Relaxed surfaces of ThZnAsN (R-3m)

Miller indices refer to the conventional cell with roughly a = 4.0 Å, c = 32.3 Å. A slab's termination, or an adsorbate's site, needn't be the most stable one. Unless it was free, the lattice is the bulk crystal's, which may come from another functional.

A (0001) slab (2 As, 2 N, 2 Th and 2 Zn atoms), relaxed in r2SCAN+rVV10:
8
Lattice="4.0535 0 0 -2.0268 3.5104 0 0 0 24.4371" pbc="T T F"
Zn 0 0 8.102
As 0 2.34 8.488
Th 2.027 1.17 10.767
N 0 0 11.315
N 2.027 1.17 13.122
Th 0 0 13.67
As 0 2.34 15.949
Zn 2.027 1.17 16.335

A (0001) slab (4 As, 4 N, 4 Th and 4 Zn atoms), relaxed in r2SCAN+rVV10 with the first 10 atoms held:
16
Lattice="4.0535 0 0 -2.0268 3.5104 0 0 0 35.0893" pbc="T T F"
N 0 0 11.321
N 2.027 1.17 13.116
Th 0 0 13.67
As 0 2.34 15.854
Zn 2.027 1.17 16.627
Zn 0 2.34 18.462
As 2.027 1.17 19.235
Th 0 0 21.42
N 0 2.34 21.973
N 0 0 23.769
Zn 0 0 8.101
As 0 2.34 8.488
Th 2.027 1.17 10.769
Th 0 2.34 24.32
As 2.027 1.17 26.601
Zn 0 0 26.988
